Relaxed crystal structures

Zr8C3N2 (C2/m), relaxed in r2SCAN:
{"group": "C2/m", "cell": {"a": 11.428, "b": 6.597, "c": 5.742, "beta": 109.82}, "sites": [["Zr", "4i", 0.1203, 0, 0.7411], ["Zr", "4i", 0.3761, 0, 0.2734], ["Zr", "8j", 0.1249, 0.2419, 0.2638], ["C", "2a", 0, 0, 0], ["C", "4h", 0, 0.2507, 0.5], ["N", "4i", 0.2501, 0, 0.5012]]}

Zr32C31 (Pm-3m), no spin, relaxed in r2SCAN:
{"group": "Pm-3m", "cell": {"a": 9.426}, "sites": [["Zr", "6e", 0.2596, 0, 0], ["Zr", "6f", 0.2504, 0.5, 0.5], ["Zr", "12h", 0.2518, 0.5, 0], ["Zr", "8g", 0.2497, 0.2497, 0.2497], ["C", "1b", 0.5, 0.5, 0.5], ["C", "3c", 0, 0.5, 0.5], ["C", "3d", 0.5, 0, 0], ["C", "12i", 0, 0.249, 0.249], ["C", "12j", 0.5, 0.2501, 0.2501]]}

Zr32C31H (Pm-3m), no spin, relaxed in r2SCAN:
{"group": "Pm-3m", "cell": {"a": 9.425}, "sites": [["Zr", "6e", 0.2618, 0, 0], ["Zr", "6f", 0.2504, 0.5, 0.5], ["Zr", "12h", 0.2521, 0.5, 0], ["Zr", "8g", 0.2498, 0.2498, 0.2498], ["C", "1b", 0.5, 0.5, 0.5], ["C", "3c", 0, 0.5, 0.5], ["C", "3d", 0.5, 0, 0], ["C", "12i", 0, 0.2486, 0.2486], ["C", "12j", 0.5, 0.25, 0.25], ["H", "1a", 0, 0, 0]]}
